Relaxed point defects in Nb5C2 (C2/c)

Each is one defect in a periodic cell, named by the atoms that it adds and removes. Nearby atoms may have rearranged, and its site needn't be the most stable one. Unless it was free, the lattice is the bulk crystal's, which may come from another functional.

N in place of one C atom (C23NNb60), relaxed in LDA:
84
Lattice="5.1528 -8.0875 5.3987 5.1528 8.0875 5.3987 -13.6833 0 -0.0353" pbc="T T T"
Nb -8.363 0.513 0.405
Nb -11.206 -0.497 0.809
C -9.256 -1.344 1.106
C -2.394 1.348 1.13
Nb -0.405 0.538 1.335
C -5.282 -1.346 1.546
N -12.116 1.343 1.533
Nb -3.326 -0.509 1.845
Nb -10.184 2.191 1.815
Nb 0.674 -2.189 2.27
Nb -6.17 0.509 2.251
Nb 0.693 3.189 2.276
Nb -2.358 -3.206 3.11
Nb -9.208 -0.509 3.088
Nb -2.358 2.185 3.118
Nb 1.641 -4.886 3.537
Nb -5.205 -2.189 3.516
Nb 1.631 0.5 3.52
Nb -5.206 3.205 3.518
C 3.594 -4.053 3.838
C -3.251 -1.352 3.815
C 3.584 1.345 3.821
C -3.252 4.04 3.817
Nb -1.266 -5.915 4.04
Nb -8.108 -3.222 4.015
Nb -1.267 -0.529 4.03
Nb -8.116 2.169 4.006
Nb -1.266 4.864 4.027
C -6.128 -4.049 4.237
C -6.13 1.345 4.238
C 0.717 4.041 4.249
C 0.72 -1.347 4.255
Nb -4.171 -4.881 4.534
Nb -4.174 0.507 4.537
Nb -4.173 5.903 4.537
Nb 2.67 -2.189 4.556
Nb 2.67 3.202 4.553
Nb -7.021 -0.508 4.942
Nb -7.015 4.887 4.948
Nb -7.006 -5.887 4.975
Nb -0.172 -3.2 4.963
Nb -0.167 2.187 4.962
Nb 3.65 -4.877 5.831
Nb -3.205 -2.19 5.801
Nb 3.628 0.505 5.804
Nb -3.206 3.206 5.803
Nb 3.641 5.903 5.822
Nb 0.801 -5.899 6.228
Nb -6.048 -3.201 6.208
Nb 0.794 -0.508 6.225
Nb -6.049 2.187 6.207
Nb 0.793 4.883 6.221
C -4.096 -4.045 6.508
C 2.748 -1.346 6.525
C -4.095 1.353 6.51
C 2.747 4.048 6.523
Nb -2.11 -4.869 6.722
Nb 4.73 -2.174 6.747
Nb -2.111 0.523 6.718
Nb 4.73 3.221 6.739
Nb -2.115 5.919 6.725
C -0.13 -4.041 6.947
C -6.97 -1.343 6.929
C -0.128 1.351 6.946
C -6.971 4.042 6.931
Nb 1.824 -3.203 7.245
Nb -5.016 -0.508 7.229
Nb 1.827 2.188 7.245
Nb -5.018 4.884 7.228
Nb -1.02 -2.185 7.656
Nb 5.818 0.508 7.669
Nb -1.02 3.204 7.651
Nb -4.046 -3.207 8.492
Nb 2.792 -0.507 8.507
Nb -4.034 2.182 8.503
Nb 6.791 -2.189 8.933
Nb -0.056 0.515 8.918
C 8.747 -1.353 9.233
C 1.903 1.345 9.216
Nb -2.956 -0.524 9.421
C -0.972 -1.348 9.642
C 5.871 1.345 9.657
Nb 7.827 0.508 9.957
Nb 4.979 -0.508 10.359
